Relaxed structures from a DFT study of P substituting for W at the coincidence interface of tetragonal WSi2(110) with Ti-terminated TiN(111)

They can include metastable forms and reference structures, such as a clean host or a free molecule. Learned potentials proposed many of the starting structures, and made any amorphous part.

A periodic cell (N27PSi48Ti36W23), relaxed in r2SCAN with the first 30 atoms held:
135
Lattice="9.0291 0 0 4.4596 7.8509 0 1.1133 0.648 23.2139" pbc="T T T"
N 1.393 0.815 18.825
N 4.409 0.815 18.827
N 7.416 0.819 18.832
N 2.883 3.438 18.827
N 5.902 3.44 18.822
N 8.902 3.415 18.766
N 4.371 6.05 18.832
N 7.362 6.061 18.766
N 10.405 6.061 18.758
Ti 8.887 5.177 19.726
Ti 10.403 2.574 19.937
Ti 7.372 7.781 19.937
Ti 4.415 2.574 20.029
Ti 7.415 2.587 19.98
Ti 5.908 5.177 19.98
Ti 11.872 5.18 19.973
Ti 10.364 7.771 19.973
Ti 13.375 7.789 20.056
Si 8.938 2.495 22.19
Si 11.162 3.832 22.215
Si 6.611 3.853 22.22
Si 6.58 6.546 22.19
Si 11.195 6.52 22.194
Si 8.841 7.819 22.215
W 6.651 1.257 22.339
W 4.374 5.169 22.339
W 8.888 5.178 22.281
W 2.152 1.257 22.361
Si 4.374 2.55 22.499
Si 13.404 7.806 22.52
Si 6.666 1.263 1.335
Si 6.659 3.883 1.294
Si 11.162 3.88 1.336
Si 4.385 5.183 1.335
Si 8.891 5.182 1.288
Si 8.88 7.801 1.336
Si 2.136 1.251 1.393
W 4.415 2.576 1.376
W 8.913 2.573 1.351
W 6.633 6.49 1.352
W 11.133 6.487 1.383
Si 13.414 7.815 1.401
W 1.029 0.61 3.643
W 5.54 0.609 3.637
Si 3.29 1.926 3.627
Si 7.797 1.927 3.619
Si 5.52 3.224 3.619
Si 10.023 3.225 3.614
W 3.257 4.532 3.635
W 7.772 4.533 3.625
Si 5.52 5.845 3.619
Si 10.018 5.841 3.628
Si 7.747 7.139 3.617
Si 12.257 7.144 3.632
Si 2.147 1.262 5.888
Si 6.652 1.258 5.902
W 4.397 2.581 5.913
W 8.911 2.564 5.906
Si 6.661 3.888 5.861
Si 11.165 3.881 5.901
Si 4.375 5.185 5.896
Si 8.872 5.179 5.898
W 6.625 6.507 5.905
W 11.143 6.489 5.902
Si 8.884 7.816 5.914
Si 13.411 7.819 5.903
Si 5.514 3.29 8.123
W 7.739 4.527 8.143
Si 10.017 5.853 8.125
Si 12.236 7.152 8.111
W 1.071 0.648 8.189
W 5.528 0.61 8.182
Si 7.79 1.922 8.183
Si 3.265 1.961 8.159
Si 10.036 3.235 8.207
W 3.239 4.557 8.18
Si 5.496 5.845 8.188
Si 7.751 7.159 8.207
P 4.866 2.245 10.09
Si 8.928 5.159 10.221
Si 13.346 7.727 10.181
W 8.894 2.576 10.402
W 6.621 6.452 10.401
W 11.114 6.508 10.354
Si 11.153 3.953 10.581
Si 4.296 5.272 10.613
Si 6.84 1.123 10.721
Si 6.747 3.904 10.675
Si 8.899 7.603 10.667
Si 1.863 1.084 10.777
Ti 4.394 2.549 12.621
Ti 8.865 5.172 12.71
Ti 13.413 7.812 12.672
Ti 7.407 2.564 12.843
Ti 10.446 2.569 12.791
Ti 5.865 5.154 12.792
Ti 11.917 5.165 12.82
Ti 7.378 7.805 12.814
Ti 10.381 7.801 12.85
N 2.932 1.706 13.929
N 5.884 1.705 13.927
N 8.929 1.68 13.939
N 4.384 4.269 13.917
N 7.385 4.31 13.94
N 10.407 4.31 13.918
N 5.862 6.928 13.932
N 8.879 6.92 13.941
N 11.906 6.927 13.935
Ti 1.392 0.817 15.128
Ti 4.413 0.833 15.13
Ti 7.429 0.805 15.142
Ti 2.898 3.427 15.127
Ti 5.874 3.422 15.12
Ti 8.915 3.451 15.101
Ti 7.392 6.041 15.103
Ti 10.376 6.037 15.109
Ti 4.37 6.061 15.131
N 8.889 5.177 16.34
N 7.405 2.55 16.364
N 10.42 2.548 16.362
N 4.399 2.564 16.393
N 5.869 5.182 16.364
N 11.918 5.183 16.362
N 7.359 7.805 16.364
N 10.392 7.805 16.366
N 13.391 7.795 16.367
Ti 2.908 1.696 17.64
Ti 8.921 1.692 17.609
Ti 7.372 4.294 17.57
Ti 10.423 4.3 17.568
Ti 5.871 6.926 17.608
Ti 8.885 6.947 17.57
Ti 11.888 6.922 17.614
Ti 5.901 1.692 17.657
Ti 4.383 4.301 17.654

A periodic cell (N27PSi48Ti36W23), relaxed in r2SCAN with the first 30 atoms held:
135
Lattice="9.0291 0 0 4.4596 7.8509 0 1.1133 0.648 23.2139" pbc="T T T"
N 1.393 0.815 18.825
N 4.409 0.815 18.827
N 7.416 0.819 18.832
N 2.883 3.438 18.827
N 5.902 3.44 18.822
N 8.902 3.415 18.766
N 4.371 6.05 18.832
N 7.362 6.061 18.766
N 10.405 6.061 18.758
Ti 8.887 5.177 19.726
Ti 10.403 2.574 19.937
Ti 7.372 7.781 19.937
Ti 4.415 2.574 20.029
Ti 7.415 2.587 19.98
Ti 5.908 5.177 19.98
Ti 11.872 5.18 19.973
Ti 10.364 7.771 19.973
Ti 13.375 7.789 20.056
Si 8.938 2.495 22.19
Si 11.162 3.832 22.215
Si 6.611 3.853 22.22
Si 6.58 6.546 22.19
Si 11.195 6.52 22.194
Si 8.841 7.819 22.215
W 6.651 1.257 22.339
W 4.374 5.169 22.339
W 8.888 5.178 22.281
W 2.152 1.257 22.361
Si 4.374 2.55 22.499
Si 13.404 7.806 22.52
Si 6.66 1.246 1.337
W 8.907 2.555 1.341
Si 6.653 3.864 1.291
Si 11.158 3.862 1.335
Si 4.379 5.164 1.333
Si 8.885 5.163 1.29
W 6.627 6.472 1.342
Si 8.874 7.783 1.331
Si 2.132 1.234 1.391
W 4.41 2.56 1.372
W 11.126 6.468 1.371
Si 13.408 7.797 1.399
W 1.016 0.579 3.629
W 5.533 0.572 3.624
Si 3.281 1.89 3.627
Si 7.788 1.893 3.614
Si 5.509 3.188 3.628
Si 10.014 3.188 3.613
W 3.247 4.5 3.627
W 7.762 4.493 3.614
Si 5.508 5.807 3.604
Si 10.008 5.807 3.615
Si 7.734 7.103 3.611
Si 12.247 7.108 3.623
Si 2.139 1.211 5.881
Si 6.631 1.208 5.895
W 4.383 2.518 5.893
W 8.9 2.518 5.91
Si 6.631 3.834 5.875
Si 11.167 3.834 5.894
Si 4.366 5.131 5.918
Si 8.866 5.133 5.864
W 6.61 6.448 5.87
W 11.126 6.448 5.879
Si 8.861 7.763 5.902
Si 13.388 7.756 5.881
W 1.02 0.557 8.144
W 7.747 4.442 8.111
Si 10.009 5.793 8.103
Si 7.682 7.051 8.135
Si 12.229 7.086 8.109
W 5.483 0.525 8.197
Si 3.254 1.847 8.213
Si 7.755 1.848 8.188
Si 5.495 3.15 8.189
Si 10.038 3.169 8.17
W 3.263 4.474 8.186
Si 5.527 5.796 8.238
Si 9.051 5.015 10.195
Si 13.404 7.687 10.214
W 4.375 2.474 10.419
W 8.894 2.549 10.381
Si 6.618 3.804 10.448
W 11.135 6.431 10.355
Si 1.992 1.176 10.543
Si 4.328 5.19 10.533
Si 6.775 1.149 10.574
Si 11.205 3.839 10.553
Si 9.046 7.811 10.586
P 7.366 6.267 11.001
Ti 5.918 5.203 12.665
Ti 13.362 7.881 12.68
Ti 7.401 2.591 12.757
Ti 10.455 2.579 12.78
Ti 8.909 5.221 12.756
Ti 11.931 5.19 12.801
Ti 10.414 7.841 12.828
Ti 7.422 7.86 12.77
Ti 4.419 2.599 12.998
N 8.929 1.733 13.916
N 7.402 4.333 13.907
N 10.427 4.321 13.914
N 4.41 4.359 13.947
N 11.913 6.938 13.922
N 5.875 6.965 13.868
N 8.909 6.954 13.941
N 2.904 1.72 13.972
N 5.936 1.715 13.965
Ti 1.419 0.846 15.125
Ti 7.431 0.838 15.13
Ti 8.921 3.461 15.086
Ti 4.387 6.069 15.115
Ti 7.388 6.077 15.076
Ti 10.405 6.062 15.108
Ti 4.414 0.819 15.171
Ti 2.878 3.462 15.169
Ti 5.926 3.478 15.151
N 8.894 5.191 16.334
N 4.412 2.581 16.407
N 7.419 2.564 16.367
N 10.416 2.56 16.367
N 5.883 5.209 16.362
N 11.928 5.21 16.37
N 7.358 7.811 16.37
N 10.405 7.814 16.374
N 13.4 7.808 16.365
Ti 2.908 1.702 17.647
Ti 8.923 1.7 17.605
Ti 7.377 4.304 17.571
Ti 10.426 4.307 17.572
Ti 5.879 6.931 17.604
Ti 8.887 6.949 17.575
Ti 11.889 6.929 17.615
Ti 5.905 1.698 17.664
Ti 4.384 4.31 17.654

A periodic cell (N27PSi48Ti36W23), relaxed in r2SCAN with the first 30 atoms held:
135
Lattice="9.0291 0 0 4.4596 7.8509 0 1.1133 0.648 23.2139" pbc="T T T"
N 1.393 0.815 18.825
N 4.409 0.815 18.827
N 7.416 0.819 18.832
N 2.883 3.438 18.827
N 5.902 3.44 18.822
N 8.902 3.415 18.766
N 4.371 6.05 18.832
N 7.362 6.061 18.766
N 10.405 6.061 18.758
Ti 8.887 5.177 19.726
Ti 10.403 2.574 19.937
Ti 7.372 7.781 19.937
Ti 4.415 2.574 20.029
Ti 7.415 2.587 19.98
Ti 5.908 5.177 19.98
Ti 11.872 5.18 19.973
Ti 10.364 7.771 19.973
Ti 13.375 7.789 20.056
Si 8.938 2.495 22.19
Si 11.162 3.832 22.215
Si 6.611 3.853 22.22
Si 6.58 6.546 22.19
Si 11.195 6.52 22.194
Si 8.841 7.819 22.215
W 6.651 1.257 22.339
W 4.374 5.169 22.339
W 8.888 5.178 22.281
W 2.152 1.257 22.361
Si 4.374 2.55 22.499
Si 13.404 7.806 22.52
Si 6.669 1.264 1.333
W 8.917 2.572 1.34
Si 6.661 3.882 1.294
Si 11.166 3.879 1.333
Si 4.388 5.182 1.333
Si 8.893 5.181 1.287
W 6.636 6.491 1.339
Si 8.883 7.801 1.333
Si 2.141 1.251 1.393
W 4.419 2.577 1.368
W 11.134 6.486 1.373
Si 13.416 7.814 1.398
W 1.033 0.607 3.632
W 5.545 0.612 3.617
Si 3.297 1.925 3.632
Si 7.804 1.927 3.609
Si 5.526 3.222 3.626
Si 10.03 3.223 3.604
W 3.266 4.528 3.617
W 7.777 4.532 3.613
Si 5.525 5.842 3.61
Si 10.027 5.842 3.623
Si 7.752 7.138 3.604
Si 12.262 7.143 3.621
Si 2.154 1.26 5.882
Si 6.665 1.256 5.882
W 4.407 2.571 5.909
W 8.923 2.572 5.88
Si 6.665 3.885 5.877
Si 11.177 3.886 5.884
Si 4.378 5.185 5.882
Si 8.897 5.185 5.884
W 6.638 6.497 5.88
W 11.149 6.495 5.862
Si 8.894 7.808 5.884
Si 13.402 7.806 5.909
W 1.041 0.612 8.137
Si 7.802 1.919 8.148
W 7.788 4.539 8.144
Si 5.517 5.846 8.147
Si 10.082 5.874 8.138
W 5.546 0.621 8.153
Si 3.272 1.911 8.208
Si 5.531 3.226 8.203
Si 10.046 3.234 8.161
W 3.274 4.525 8.152
Si 7.768 7.147 8.16
Si 12.213 7.114 8.208
Si 13.366 7.785 10.213
Si 8.687 5.062 10.347
W 4.382 2.558 10.425
W 8.915 2.57 10.369
W 6.632 6.492 10.369
Si 6.715 1.169 10.483
Si 6.581 3.837 10.509
Si 11.217 3.828 10.458
Si 4.327 5.272 10.481
Si 8.863 7.871 10.458
Si 2.056 1.203 10.563
P 10.486 6.109 11.062
Ti 7.375 2.554 12.749
Ti 5.858 5.161 12.748
Ti 13.458 7.839 12.689
Ti 10.44 2.55 12.768
Ti 8.893 5.182 12.824
Ti 11.891 5.163 12.758
Ti 7.369 7.828 12.768
Ti 10.358 7.799 12.759
Ti 4.396 2.566 13.001
N 8.915 1.702 13.91
N 7.363 4.291 13.913
N 10.403 4.295 13.937
N 5.878 6.919 13.91
N 8.867 6.934 13.937
N 11.909 6.937 13.88
N 2.882 1.683 13.971
N 5.923 1.681 13.951
N 4.382 4.329 13.951
Ti 1.395 0.818 15.123
Ti 7.409 0.823 15.123
Ti 8.898 3.429 15.092
Ti 4.37 6.044 15.123
Ti 7.372 6.051 15.091
Ti 10.397 6.057 15.103
Ti 4.412 0.794 15.157
Ti 5.908 3.444 15.171
Ti 2.864 3.452 15.158
N 8.887 5.178 16.336
N 7.41 2.544 16.367
N 10.408 2.549 16.37
N 4.396 2.563 16.407
N 5.868 5.195 16.367
N 11.913 5.194 16.371
N 7.353 7.799 16.37
N 10.396 7.801 16.371
N 13.383 7.795 16.365
Ti 8.918 1.692 17.607
Ti 7.371 4.295 17.569
Ti 10.42 4.302 17.575
Ti 5.87 6.925 17.607
Ti 8.883 6.943 17.575
Ti 11.881 6.92 17.611
Ti 2.906 1.696 17.651
Ti 5.903 1.69 17.658
Ti 4.382 4.305 17.658

A periodic cell (N27PSi48Ti36W23), relaxed in r2SCAN with the first 30 atoms held:
135
Lattice="9.0291 0 0 4.4596 7.8509 0 1.1133 0.648 23.2139" pbc="T T T"
N 1.393 0.815 18.825
N 4.409 0.815 18.827
N 7.416 0.819 18.832
N 2.883 3.438 18.827
N 5.902 3.44 18.822
N 8.902 3.415 18.766
N 4.371 6.05 18.832
N 7.362 6.061 18.766
N 10.405 6.061 18.758
Ti 8.887 5.177 19.726
Ti 10.403 2.574 19.937
Ti 7.372 7.781 19.937
Ti 4.415 2.574 20.029
Ti 7.415 2.587 19.98
Ti 5.908 5.177 19.98
Ti 11.872 5.18 19.973
Ti 10.364 7.771 19.973
Ti 13.375 7.789 20.056
Si 8.938 2.495 22.19
Si 11.162 3.832 22.215
Si 6.611 3.853 22.22
Si 6.58 6.546 22.19
Si 11.195 6.52 22.194
Si 8.841 7.819 22.215
W 6.651 1.257 22.339
W 4.374 5.169 22.339
W 8.888 5.178 22.281
W 2.152 1.257 22.361
Si 4.374 2.55 22.499
Si 13.404 7.806 22.52
Si 6.675 1.266 1.326
W 8.919 2.58 1.338
Si 6.667 3.885 1.291
Si 11.172 3.881 1.327
Si 4.393 5.186 1.326
Si 8.899 5.184 1.283
W 6.644 6.488 1.339
Si 8.888 7.804 1.327
Si 2.144 1.253 1.39
W 4.424 2.58 1.371
W 11.14 6.489 1.373
Si 13.421 7.816 1.392
W 1.045 0.613 3.61
W 5.559 0.614 3.612
Si 3.301 1.926 3.636
Si 7.815 1.926 3.599
Si 5.534 3.226 3.619
Si 10.047 3.226 3.593
W 3.276 4.538 3.612
W 7.789 4.538 3.633
Si 10.041 5.85 3.612
Si 5.53 5.852 3.6
Si 7.763 7.15 3.593
Si 12.284 7.155 3.635
Si 2.131 1.246 5.868
Si 6.678 1.266 5.87
W 4.402 2.568 5.904
W 8.939 2.583 5.878
Si 6.666 3.885 5.878
Si 11.205 3.881 5.875
Si 4.395 5.189 5.87
Si 8.925 5.199 5.867
W 6.656 6.504 5.878
W 11.177 6.51 5.867
Si 8.905 7.833 5.875
Si 13.469 7.845 5.958
W 5.575 0.631 8.148
Si 7.838 1.928 8.131
Si 10.04 3.312 8.106
W 3.299 4.543 8.149
W 7.819 4.555 8.124
Si 5.544 5.87 8.131
Si 10.1 5.883 8.104
Si 7.834 7.1 8.106
Si 12.294 7.16 8.086
Si 5.617 3.274 8.207
Si 3.482 2.032 8.287
P 1.553 0.911 8.836
Si 8.995 5.239 10.217
Si 13.403 7.804 10.16
W 9.052 2.562 10.329
W 11.195 6.52 10.348
W 6.694 6.611 10.329
W 4.612 2.687 10.457
Si 6.825 3.977 10.5
Si 6.798 1.224 10.551
Si 11.252 3.945 10.577
Si 4.418 5.311 10.55
Si 8.984 7.842 10.576
Si 2.391 1.396 10.841
Ti 7.353 2.579 12.747
Ti 5.87 5.129 12.746
Ti 8.849 5.157 12.684
Ti 13.387 7.798 12.651
Ti 10.395 2.567 12.849
Ti 11.925 5.177 12.813
Ti 7.362 7.78 12.849
Ti 10.386 7.821 12.813
Ti 4.337 2.532 12.985
N 8.894 1.688 13.913
N 7.373 4.297 13.923
N 10.391 4.322 13.927
N 5.855 6.908 13.913
N 8.885 6.909 13.926
N 11.891 6.927 13.909
N 2.848 1.663 14.02
N 5.899 1.685 13.964
N 4.374 4.306 13.964
Ti 1.38 0.809 15.138
Ti 7.415 0.82 15.126
Ti 5.895 3.436 15.149
Ti 8.883 3.443 15.092
Ti 7.376 6.031 15.092
Ti 10.377 6.045 15.094
Ti 4.37 6.05 15.126
Ti 4.388 0.801 15.18
Ti 2.859 3.427 15.181
N 8.884 5.176 16.337
N 7.402 2.548 16.369
N 10.396 2.546 16.378
N 4.392 2.562 16.412
N 5.867 5.186 16.369
N 11.908 5.192 16.37
N 7.344 7.789 16.378
N 10.391 7.797 16.37
N 13.375 7.79 16.378
Ti 8.916 1.692 17.611
Ti 7.369 4.294 17.575
Ti 10.417 4.303 17.578
Ti 5.87 6.924 17.611
Ti 8.882 6.94 17.578
Ti 11.88 6.92 17.613
Ti 2.901 1.694 17.656
Ti 5.899 1.69 17.66
Ti 4.38 4.302 17.66

A periodic cell (N27PSi48Ti36W23), relaxed in r2SCAN with the first 30 atoms held:
135
Lattice="9.0291 0 0 4.4596 7.8509 0 1.1133 0.648 23.2139" pbc="T T T"
N 1.393 0.815 18.825
N 4.409 0.815 18.827
N 7.416 0.819 18.832
N 2.883 3.438 18.827
N 5.902 3.44 18.822
N 8.902 3.415 18.766
N 4.371 6.05 18.832
N 7.362 6.061 18.766
N 10.405 6.061 18.758
Ti 8.887 5.177 19.726
Ti 10.403 2.574 19.937
Ti 7.372 7.781 19.937
Ti 4.415 2.574 20.029
Ti 7.415 2.587 19.98
Ti 5.908 5.177 19.98
Ti 11.872 5.18 19.973
Ti 10.364 7.771 19.973
Ti 13.375 7.789 20.056
Si 8.938 2.495 22.19
Si 11.162 3.832 22.215
Si 6.611 3.853 22.22
Si 6.58 6.546 22.19
Si 11.195 6.52 22.194
Si 8.841 7.819 22.215
W 6.651 1.257 22.339
W 4.374 5.169 22.339
W 8.888 5.178 22.281
W 2.152 1.257 22.361
Si 4.374 2.55 22.499
Si 13.404 7.806 22.52
Si 6.668 1.259 1.335
Si 6.661 3.878 1.294
Si 11.165 3.875 1.336
Si 4.387 5.179 1.335
Si 8.894 5.177 1.288
Si 8.883 7.796 1.336
Si 2.139 1.246 1.393
W 4.417 2.573 1.376
W 8.916 2.568 1.352
W 6.635 6.486 1.351
W 11.135 6.482 1.383
Si 13.416 7.81 1.401
W 1.034 0.599 3.643
W 5.545 0.6 3.635
Si 3.296 1.916 3.627
Si 7.805 1.919 3.619
Si 5.526 3.214 3.619
Si 10.03 3.216 3.617
W 3.262 4.523 3.637
W 7.777 4.525 3.625
Si 5.523 5.835 3.619
Si 10.023 5.832 3.628
Si 7.75 7.129 3.614
Si 12.261 7.135 3.632
Si 2.154 1.25 5.889
Si 6.665 1.25 5.896
W 4.412 2.555 5.913
W 8.926 2.553 5.904
Si 6.667 3.878 5.86
Si 11.18 3.871 5.914
Si 4.375 5.169 5.902
Si 8.881 5.163 5.898
W 6.627 6.488 5.906
W 11.142 6.491 5.902
Si 8.886 7.798 5.901
Si 13.418 7.806 5.903
Si 5.579 3.175 8.123
W 7.754 4.499 8.144
Si 10.033 5.825 8.125
Si 12.258 7.114 8.111
W 1.089 0.618 8.189
W 5.558 0.572 8.18
Si 3.314 1.878 8.159
Si 7.793 1.898 8.188
Si 10.049 3.21 8.207
W 3.256 4.512 8.181
Si 5.515 5.83 8.182
Si 7.766 7.136 8.206
P 4.352 3.13 10.09
Si 8.891 5.223 10.221
Si 13.306 7.795 10.181
W 8.876 2.577 10.401
W 6.629 6.468 10.402
W 11.144 6.457 10.354
Si 6.703 1.138 10.613
Si 8.941 7.753 10.58
Si 6.722 3.946 10.675
Si 11.002 3.99 10.667
Si 4.351 5.398 10.722
Si 1.858 1.091 10.777
Ti 4.382 2.572 12.622
Ti 8.871 5.162 12.71
Ti 13.413 7.813 12.671
Ti 7.373 2.563 12.792
Ti 10.426 2.568 12.813
Ti 5.883 5.183 12.843
Ti 11.906 5.183 12.85
Ti 7.389 7.822 12.792
Ti 10.372 7.819 12.82
N 2.926 1.714 13.929
N 5.872 1.711 13.917
N 8.915 1.683 13.932
N 4.384 4.282 13.928
N 7.391 4.3 13.94
N 10.398 4.311 13.942
N 5.867 6.942 13.939
N 8.883 6.927 13.917
N 11.899 6.938 13.935
Ti 1.393 0.815 15.128
Ti 4.407 0.835 15.127
Ti 7.424 0.814 15.131
Ti 2.899 3.433 15.131
Ti 5.872 3.425 15.12
Ti 8.899 3.451 15.103
Ti 10.369 6.049 15.109
Ti 4.364 6.069 15.142
Ti 7.399 6.055 15.101
N 8.888 5.18 16.34
N 4.398 2.566 16.393
N 7.401 2.551 16.364
N 10.417 2.551 16.364
N 5.87 5.187 16.364
N 11.915 5.188 16.366
N 7.358 7.809 16.362
N 10.389 7.81 16.363
N 13.388 7.801 16.367
Ti 2.908 1.697 17.64
Ti 8.919 1.692 17.609
Ti 7.371 4.295 17.57
Ti 10.424 4.302 17.569
Ti 5.872 6.927 17.609
Ti 8.883 6.948 17.569
Ti 11.887 6.924 17.614
Ti 5.9 1.693 17.654
Ti 4.383 4.302 17.657

A slab (N27PSi48Ti36W23, net moment 4.5 μB), relaxed in r2SCAN with the first 30 atoms held:
135
Lattice="9.0291 0 0 4.4596 7.8509 0 0 0 33.88" pbc="T T F"
N 1.391 0.818 12.52
N 4.408 0.818 12.522
N 7.414 0.821 12.527
N 2.881 3.44 12.522
N 5.901 3.442 12.517
N 8.901 3.417 12.461
N 4.369 6.053 12.527
N 7.361 6.063 12.461
N 10.404 6.063 12.454
Ti 8.886 5.18 13.422
Ti 10.402 2.576 13.632
Ti 7.371 7.783 13.632
Ti 4.413 2.576 13.725
Ti 7.414 2.59 13.675
Ti 5.907 5.179 13.675
Ti 11.871 5.183 13.668
Ti 10.363 7.774 13.668
Ti 13.374 7.792 13.751
Si 8.937 2.497 15.885
Si 11.16 3.834 15.91
Si 6.61 3.855 15.916
Si 6.579 6.549 15.885
Si 11.193 6.523 15.89
Si 8.839 7.822 15.91
W 6.65 1.259 16.034
W 4.373 5.172 16.034
W 8.887 5.18 15.976
W 2.151 1.26 16.056
Si 4.372 2.553 16.194
Si 13.402 7.808 16.215
P 2.932 3.454 4.738
Ti 4.371 2.583 6.478
Ti 7.405 2.568 6.51
Ti 10.451 2.586 6.474
Ti 11.905 5.149 6.476
Ti 5.892 5.189 6.499
Ti 8.879 5.195 6.506
Ti 7.373 7.788 6.505
Ti 10.381 7.806 6.512
Ti 13.391 7.8 6.508
N 2.898 1.69 7.604
N 5.928 1.683 7.614
N 8.902 1.681 7.606
N 4.388 4.314 7.609
N 7.392 4.312 7.608
N 10.401 4.313 7.598
N 5.87 6.928 7.609
N 8.882 6.931 7.609
N 11.894 6.953 7.611
Ti 1.393 0.825 8.82
Ti 4.413 0.824 8.823
Ti 7.42 0.823 8.826
Ti 2.886 3.438 8.815
Ti 5.896 3.433 8.822
Ti 8.906 3.43 8.802
Ti 4.369 6.059 8.827
Ti 7.379 6.056 8.804
Ti 10.398 6.059 8.804
N 8.895 5.181 10.042
N 4.399 2.567 10.084
N 7.404 2.556 10.065
N 10.415 2.554 10.064
N 5.868 5.185 10.062
N 11.913 5.189 10.064
N 7.36 7.81 10.062
N 10.387 7.807 10.066
N 13.387 7.799 10.073
Ti 2.906 1.7 11.332
Ti 5.899 1.694 11.348
Ti 8.918 1.696 11.313
Ti 4.38 4.303 11.345
Ti 7.373 4.3 11.265
Ti 10.422 4.304 11.267
Ti 5.874 6.928 11.308
Ti 8.881 6.946 11.267
Ti 11.881 6.923 11.316
Si 5.533 0.597 18.247
Si 7.779 1.912 18.246
W 10.026 3.22 18.25
Si 3.245 4.527 18.247
Si 7.77 4.53 18.204
Si 5.498 5.831 18.246
Si 10.004 5.83 18.205
W 7.745 7.139 18.25
Si 1.036 0.611 18.314
Si 3.251 1.9 18.304
W 5.529 3.226 18.28
W 12.243 7.134 18.28
W 6.66 1.248 20.526
W 2.143 1.255 20.547
Si 4.403 2.571 20.547
Si 8.909 2.574 20.523
Si 6.636 3.87 20.542
Si 11.14 3.87 20.52
W 4.367 5.186 20.526
W 8.885 5.179 20.528
Si 6.632 6.487 20.523
Si 11.133 6.488 20.543
Si 8.861 7.787 20.52
Si 13.371 7.79 20.546
Si 1.026 0.605 22.807
Si 5.533 0.609 22.796
Si 3.273 1.913 22.833
Si 7.771 1.912 22.797
W 5.515 3.218 22.777
W 10.028 3.216 22.794
Si 3.256 4.522 22.796
Si 7.759 4.524 22.823
Si 5.494 5.824 22.797
Si 9.996 5.826 22.798
W 7.743 7.143 22.794
W 12.256 7.141 22.816
W 6.65 1.264 25.046
W 4.376 5.17 25.046
W 2.162 1.266 25.065
Si 8.912 2.566 25.072
Si 11.143 3.868 25.073
W 8.865 5.167 25.064
Si 6.626 6.493 25.072
Si 11.136 6.49 25.096
Si 8.86 7.79 25.073
Si 13.377 7.794 25.097
Si 4.436 2.59 25.157
Si 6.592 3.845 25.155
W 10.028 3.217 27.213
W 7.743 7.141 27.213
W 12.257 7.143 27.219
Si 5.573 0.575 27.305
Si 7.779 1.86 27.305
Si 3.247 4.575 27.305
Si 5.451 5.857 27.305
Si 1.063 0.627 27.4
Si 3.232 1.888 27.362
Si 7.795 4.544 27.361
Si 9.963 5.807 27.399

A slab (N27PSi48Ti36W23, net moment 5.3 μB), relaxed in r2SCAN with the first 30 atoms held:
135
Lattice="9.0291 0 0 4.4596 7.8509 0 0 0 33.88" pbc="T T F"
N 1.391 0.818 12.52
N 4.408 0.818 12.522
N 7.414 0.821 12.527
N 2.881 3.44 12.522
N 5.901 3.442 12.517
N 8.901 3.417 12.461
N 4.369 6.053 12.527
N 7.361 6.063 12.461
N 10.404 6.063 12.454
Ti 8.886 5.18 13.422
Ti 10.402 2.576 13.632
Ti 7.371 7.783 13.632
Ti 4.413 2.576 13.725
Ti 7.414 2.59 13.675
Ti 5.907 5.179 13.675
Ti 11.871 5.183 13.668
Ti 10.363 7.774 13.668
Ti 13.374 7.792 13.751
Si 8.937 2.497 15.885
Si 11.16 3.834 15.91
Si 6.61 3.855 15.916
Si 6.579 6.549 15.885
Si 11.193 6.523 15.89
Si 8.839 7.822 15.91
W 6.65 1.259 16.034
W 4.373 5.172 16.034
W 8.887 5.18 15.976
W 2.151 1.26 16.056
Si 4.372 2.553 16.194
Si 13.402 7.808 16.215
Ti 4.403 2.57 6.504
Ti 7.402 2.569 6.502
Ti 10.422 2.563 6.503
Ti 5.883 5.179 6.502
Ti 8.899 5.187 6.503
Ti 11.905 5.185 6.503
Ti 7.37 7.808 6.503
Ti 10.382 7.802 6.503
Ti 13.394 7.804 6.501
N 2.9 1.696 7.611
N 5.909 1.693 7.611
N 8.916 1.693 7.607
N 4.384 4.313 7.611
N 7.395 4.312 7.605
N 10.406 4.309 7.604
N 5.869 6.928 7.607
N 8.88 6.931 7.604
N 11.896 6.931 7.609
Ti 1.398 0.821 8.82
Ti 4.408 0.823 8.82
Ti 7.418 0.822 8.826
Ti 2.886 3.438 8.82
Ti 5.894 3.438 8.82
Ti 8.904 3.436 8.802
Ti 4.372 6.056 8.826
Ti 7.379 6.057 8.802
Ti 10.393 6.057 8.802
N 8.891 5.183 10.043
N 4.398 2.567 10.084
N 7.403 2.555 10.063
N 10.416 2.555 10.064
N 5.871 5.187 10.064
N 11.913 5.187 10.065
N 7.36 7.807 10.064
N 10.388 7.808 10.065
N 13.386 7.799 10.071
Ti 2.905 1.699 11.334
Ti 5.899 1.695 11.347
Ti 8.918 1.697 11.312
Ti 4.381 4.304 11.348
Ti 7.373 4.299 11.268
Ti 10.42 4.304 11.269
Ti 5.874 6.928 11.312
Ti 8.883 6.946 11.269
Ti 11.88 6.922 11.316
Si 5.533 0.597 18.245
Si 7.779 1.912 18.244
Si 3.246 4.529 18.247
Si 7.771 4.531 18.203
Si 5.497 5.831 18.246
Si 10.005 5.83 18.201
Si 1.036 0.61 18.312
Si 3.25 1.9 18.302
W 5.528 3.226 18.282
W 10.027 3.22 18.254
W 7.744 7.138 18.254
W 12.244 7.135 18.284
W 2.143 1.255 20.547
W 6.658 1.252 20.531
Si 4.404 2.573 20.54
Si 8.914 2.574 20.52
Si 6.635 3.871 20.535
Si 11.143 3.873 20.523
W 4.368 5.185 20.535
W 8.885 5.179 20.529
Si 6.628 6.486 20.526
Si 11.134 6.487 20.541
Si 8.859 7.783 20.518
Si 13.371 7.79 20.544
Si 1.027 0.599 22.806
Si 5.53 0.603 22.786
Si 3.265 1.907 22.808
Si 7.778 1.912 22.786
W 5.514 3.22 22.792
W 10.041 3.218 22.799
Si 3.262 4.532 22.824
Si 7.769 4.528 22.799
Si 5.482 5.824 22.824
Si 10.001 5.823 22.798
W 7.736 7.134 22.799
W 12.255 7.144 22.816
W 6.648 1.268 25.025
W 8.873 5.155 25.05
W 2.169 1.254 25.051
Si 4.42 2.542 25.072
Si 8.934 2.559 25.054
Si 6.643 3.835 25.07
Si 11.154 3.874 25.118
W 4.393 5.143 25.14
Si 6.617 6.488 25.118
Si 11.136 6.488 25.079
Si 8.856 7.769 25.054
Si 13.38 7.794 25.08
Si 5.568 0.55 27.247
Si 7.805 1.853 27.247
W 10.037 3.218 27.224
W 7.738 7.134 27.224
W 12.219 7.209 27.196
Si 0.994 0.667 27.374
Si 3.108 1.815 27.43
P 5.141 3.855 27.376
Si 7.92 4.615 27.428
Si 9.962 5.887 27.374
Si 3.058 4.738 27.591
Si 5.404 6.103 27.59
